Relaxed surfaces of VO (P63/mmc)

Miller indices refer to the conventional cell with roughly a = 3.0 Å, c = 5.2 Å. A slab's termination, or an adsorbate's site, needn't be the most stable one. Unless it was free, the lattice is the bulk crystal's, which may come from another functional.

A (10-10) slab (24 O and 24 V atoms), relaxed in r2SCAN:
48
Lattice="5.2617 0 0 0 5.7356 0 0 0 29.1653" pbc="T T F"
O 1.315 1.477 7.457
O 1.315 4.345 7.457
V 0.035 0.08 8.145
V 2.596 0.08 8.145
V 0.035 2.947 8.145
V 2.596 2.947 8.145
O 3.946 1.51 9.051
O 3.946 4.378 9.051
O 1.315 2.783 9.883
O 1.315 5.65 9.883
V 2.637 1.351 10.734
V 5.256 1.351 10.734
V 2.637 4.218 10.734
V 5.256 4.218 10.734
O 3.946 2.791 11.624
O 3.946 5.658 11.624
O 1.315 1.51 12.412
O 1.315 4.378 12.412
V 0 0.084 13.3
V 2.631 0.084 13.3
V 0 2.952 13.3
V 2.631 2.952 13.3
O 3.946 1.51 14.189
O 3.946 4.378 14.189
O 1.315 2.791 14.977
O 1.315 5.659 14.977
V 0 1.35 15.866
V 2.631 1.35 15.866
V 0 4.217 15.866
V 2.631 4.217 15.866
O 3.946 2.791 16.753
O 3.946 5.659 16.753
O 1.315 1.511 17.542
O 1.315 4.379 17.542
V 0.006 0.083 18.432
V 2.625 0.083 18.432
V 0.006 2.951 18.432
V 2.625 2.951 18.432
O 3.946 1.519 19.282
O 3.946 4.387 19.282
O 1.315 2.792 20.115
O 1.315 5.66 20.115
V 2.665 1.354 21.02
V 5.227 1.354 21.02
V 2.665 4.222 21.02
V 5.227 4.222 21.02
O 3.946 2.825 21.709
O 3.946 5.692 21.709

A (10-10) slab (24 O and 24 V atoms), relaxed in r2SCAN:
48
Lattice="5.2617 0 0 0 5.7356 0 0 0 29.9537" pbc="T T F"
V 5.059 2.196 7.609
V 2.833 5.063 7.609
O 4.043 0.678 8.213
O 3.85 3.546 8.213
O 1.233 1.982 8.975
O 1.398 4.85 8.975
V 2.651 0.623 9.817
V 5.241 3.491 9.817
V 0.034 0.482 9.862
V 2.596 3.35 9.862
O 3.977 1.996 10.741
O 3.915 4.864 10.741
O 1.332 0.696 11.532
O 1.298 3.564 11.532
V 0.006 2.134 12.424
V 2.637 2.143 12.414
V 2.625 5.002 12.424
V 5.256 5.011 12.414
O 3.943 0.697 13.308
O 3.95 3.564 13.308
O 1.32 1.976 14.097
O 1.311 4.844 14.097
V 2.629 0.535 14.985
V 5.26 0.535 14.988
V 0.001 3.402 14.985
V 2.632 3.402 14.988
O 3.951 1.976 15.876
O 3.942 4.843 15.876
O 1.312 0.696 16.664
O 1.319 3.564 16.664
V 2.637 2.134 17.549
V 5.256 5.002 17.549
V 0.006 2.142 17.558
V 2.625 5.01 17.558
O 3.963 0.695 18.441
O 3.93 3.563 18.441
O 1.347 1.994 19.232
O 1.284 4.862 19.232
V 2.665 0.48 20.111
V 5.228 3.348 20.111
V 0.02 0.622 20.156
V 2.611 3.489 20.156
O 3.863 1.981 20.999
O 4.029 4.848 20.999
O 1.411 0.675 21.76
O 1.22 3.543 21.76
V 2.429 2.192 22.365
V 0.202 5.06 22.365

A (10-11) slab (40 O and 40 V atoms), relaxed in r2SCAN:
80
Lattice="5.7356 0 0 0 11.7077 0 0 0 26.0904" pbc="T T F"
V 4.452 1.167 7.598
V 2.717 7.021 7.598
O 2.951 5.18 8.235
O 4.218 11.034 8.235
O 0.064 5.05 8.319
O 1.37 10.904 8.319
V 4.407 3.681 8.427
V 2.763 9.535 8.427
V 1.553 3.562 8.451
V 5.617 9.416 8.451
O 0.074 2.111 8.706
O 3.011 2.068 8.666
O 4.158 7.922 8.666
O 1.36 7.965 8.706
V 5.722 0.125 9.542
V 1.447 5.979 9.542
V 2.768 0.125 9.581
V 4.401 5.979 9.581
O 1.374 4.04 10.505
O 4.227 4.064 10.543
O 0.06 9.894 10.505
O 2.943 9.918 10.543
V 2.819 2.476 10.721
V 4.351 8.33 10.721
V 5.648 2.485 10.757
V 1.521 8.338 10.757
O 4.252 0.899 10.95
O 2.917 6.752 10.95
O 1.371 0.918 10.962
O 0.063 6.772 10.962
V 2.773 4.842 11.887
V 5.668 4.848 11.894
V 1.501 10.702 11.894
V 4.397 10.696 11.887
O 0.083 2.933 12.839
O 2.945 2.923 12.816
O 1.351 8.787 12.839
O 4.225 8.777 12.816
V 4.391 1.356 13.036
V 2.778 7.21 13.036
V 1.524 1.357 13.054
V 5.646 7.21 13.054
O 1.357 5.643 13.274
O 4.219 5.633 13.25
O 0.077 11.497 13.274
O 2.951 11.487 13.25
V 1.529 3.724 14.203
V 4.369 3.718 14.196
V 2.8 9.572 14.196
V 5.641 9.578 14.203
O 1.384 1.814 15.14
O 4.238 1.795 15.128
O 2.931 7.649 15.128
O 0.05 7.668 15.14
V 2.781 0.228 15.333
V 4.389 6.082 15.333
V 5.686 0.236 15.369
V 1.483 6.09 15.369
O 0.075 4.503 15.547
O 1.359 10.356 15.547
O 2.928 4.526 15.585
O 4.241 10.38 15.585
V 2.854 2.587 16.548
V 5.636 2.588 16.509
V 1.534 8.442 16.509
V 4.315 8.441 16.548
O 0.144 0.645 17.425
O 2.942 0.601 17.384
O 1.29 6.499 17.425
O 4.228 6.454 17.384
V 2.748 5.004 17.639
V 4.421 10.858 17.639
V 5.63 4.885 17.663
V 1.539 10.739 17.663
O 4.237 3.516 17.771
O 2.933 9.37 17.771
O 1.35 3.386 17.855
O 0.084 9.24 17.855
V 1.586 1.545 18.493
V 5.584 7.399 18.493

A (20-21) slab (72 O and 72 V atoms), relaxed in r2SCAN:
144
Lattice="5.7356 0 0 0 21.6632 0 0 0 25.7767" pbc="T T F"
V 4.435 1.972 7.623
O 0.054 5.951 7.552
O 2.925 6.01 7.555
V 2.735 12.804 7.623
O 1.38 16.783 7.552
O 4.245 16.842 7.555
V 4.369 4.624 7.927
V 2.801 15.455 7.927
V 1.534 4.491 7.972
V 5.636 15.322 7.972
O 0.042 3.124 8.511
O 2.986 3.064 8.482
V 1.527 7.036 8.494
V 4.404 7.081 8.494
O 4.184 13.895 8.482
O 1.392 13.955 8.511
V 2.765 17.913 8.494
V 5.643 17.868 8.494
O 4.214 0.281 8.605
O 2.956 11.113 8.605
O 1.357 0.211 8.69
O 0.077 11.043 8.69
V 1.527 9.656 9.108
V 4.424 9.652 9.1
V 2.745 20.484 9.1
V 5.643 20.488 9.108
V 5.708 1.356 9.734
O 0.105 8.139 9.695
O 2.968 8.131 9.678
V 1.462 12.188 9.734
O 1.329 18.971 9.695
O 4.202 18.962 9.678
V 2.753 1.336 9.758
V 4.416 12.168 9.758
O 1.366 5.367 9.892
O 4.232 5.395 9.91
O 0.068 16.198 9.892
O 2.937 16.226 9.91
V 2.808 3.886 10.411
V 5.639 3.904 10.442
V 1.53 14.736 10.442
V 4.361 14.717 10.411
O 4.239 2.395 10.946
O 2.93 13.226 10.946
O 1.364 2.413 10.951
V 2.794 6.466 11.024
V 5.684 6.469 11.029
O 0.07 13.244 10.951
V 1.485 17.301 11.029
V 4.375 17.297 11.024
O 1.368 10.473 11.069
O 4.226 10.482 11.078
O 0.066 21.305 11.069
O 2.944 21.314 11.078
V 2.799 9 11.621
V 5.66 9.008 11.635
V 1.51 19.84 11.635
V 4.37 19.832 11.621
V 1.512 0.726 12.245
V 4.393 0.72 12.243
O 1.37 7.532 12.205
O 4.239 7.518 12.197
V 2.776 11.551 12.243
V 5.657 11.558 12.245
O 2.931 18.35 12.197
O 0.064 18.364 12.205
O 0.087 4.797 12.369
O 2.949 4.789 12.353
O 1.347 15.629 12.369
O 4.221 15.62 12.353
V 1.53 3.291 12.896
V 4.398 3.287 12.881
V 2.772 14.118 12.881
V 5.639 14.123 12.896
O 0.081 1.789 13.424
O 2.954 1.78 13.407
O 1.353 12.621 13.424
O 4.215 12.611 13.407
V 1.525 5.858 13.533
V 4.381 5.852 13.532
V 2.789 16.684 13.532
V 5.644 16.69 13.533
O 0.063 9.892 13.579
O 2.932 9.877 13.571
O 1.371 20.723 13.579
O 4.238 20.709 13.571
V 4.378 8.401 14.141
V 2.792 19.233 14.141
V 1.502 8.409 14.156
V 5.667 19.241 14.156
V 2.816 0.109 14.748
O 0.076 6.927 14.699
O 2.934 6.936 14.707
V 4.353 10.94 14.748
O 1.358 17.759 14.699
O 4.235 17.768 14.707
V 5.661 0.112 14.753
O 1.372 4.184 14.83
O 4.232 4.166 14.826
V 1.508 10.944 14.753
O 0.062 15.015 14.83
O 2.937 14.997 14.826
V 2.772 2.674 15.334
V 4.398 13.505 15.334
V 5.676 2.692 15.366
V 1.493 13.524 15.366
O 1.365 1.183 15.866
O 4.234 1.212 15.885
O 0.069 12.015 15.866
O 2.936 12.043 15.885
V 2.84 5.222 16.043
V 5.621 5.242 16.019
V 1.548 16.073 16.019
V 4.329 16.053 16.043
O 1.334 9.279 16.098
O 4.197 9.27 16.081
O 0.1 20.11 16.098
O 2.972 20.102 16.081
V 2.775 7.753 16.668
V 5.613 7.757 16.677
V 1.556 18.589 16.677
V 4.394 18.585 16.668
O 4.225 6.367 17.087
O 2.944 17.198 17.087
O 1.346 6.297 17.172
O 0.088 17.128 17.172
O 0.118 3.514 17.295
O 2.91 3.454 17.266
V 5.634 10.328 17.282
V 2.775 10.373 17.283
O 1.316 14.346 17.295
O 4.26 14.285 17.266
V 1.536 21.16 17.282
V 4.394 21.205 17.283
V 1.5 1.954 17.85
V 4.402 2.087 17.805
V 5.669 12.785 17.85
V 2.768 12.919 17.805
O 0.056 0.567 18.222
O 2.921 0.627 18.224
V 1.568 4.606 18.154
O 1.377 11.399 18.222
O 4.248 11.459 18.224
V 5.602 15.438 18.154

A (10-12) slab (24 O and 24 V atoms), relaxed in r2SCAN:
48
Lattice="5.7356 0 0 0 7.3495 0 0 0 24.3084" pbc="T T F"
O 1.391 2.145 7.415
O 4.259 2.145 7.415
V 1.483 0.039 7.598
V 4.351 0.039 7.598
V 2.797 3.609 7.579
V 5.665 3.609 7.579
O 1.394 5.308 7.812
O 4.262 5.308 7.812
O 0.01 0.43 9.179
O 2.878 0.43 9.179
V 2.831 5.687 9.286
V 5.698 5.687 9.286
V 1.503 1.976 9.433
V 4.371 1.976 9.433
O 0.076 3.576 9.671
O 2.944 3.576 9.671
O 1.382 5.966 10.886
O 4.25 5.966 10.886
V 1.511 3.866 11.217
V 4.378 3.866 11.217
V 2.773 0.17 11.269
V 5.641 0.17 11.269
O 1.351 1.741 11.557
O 4.219 1.741 11.557
O 0.083 4.186 12.751
O 2.951 4.186 12.751
V 1.529 5.758 13.04
V 4.397 5.758 13.04
V 2.791 2.062 13.092
V 5.659 2.062 13.092
O 0.051 7.311 13.423
O 2.919 7.311 13.423
O 1.358 2.351 14.638
O 4.226 2.351 14.638
V 2.799 3.952 14.875
V 5.667 3.952 14.875
V 1.471 0.24 15.023
V 4.339 0.24 15.023
O 1.424 5.497 15.129
O 4.291 5.497 15.129
O 0.04 0.619 16.496
O 2.907 0.619 16.496
V 1.505 2.318 16.729
V 4.372 2.318 16.729
V 2.819 5.888 16.71
V 5.687 5.888 16.71
O 0.043 3.782 16.894
O 2.91 3.782 16.894
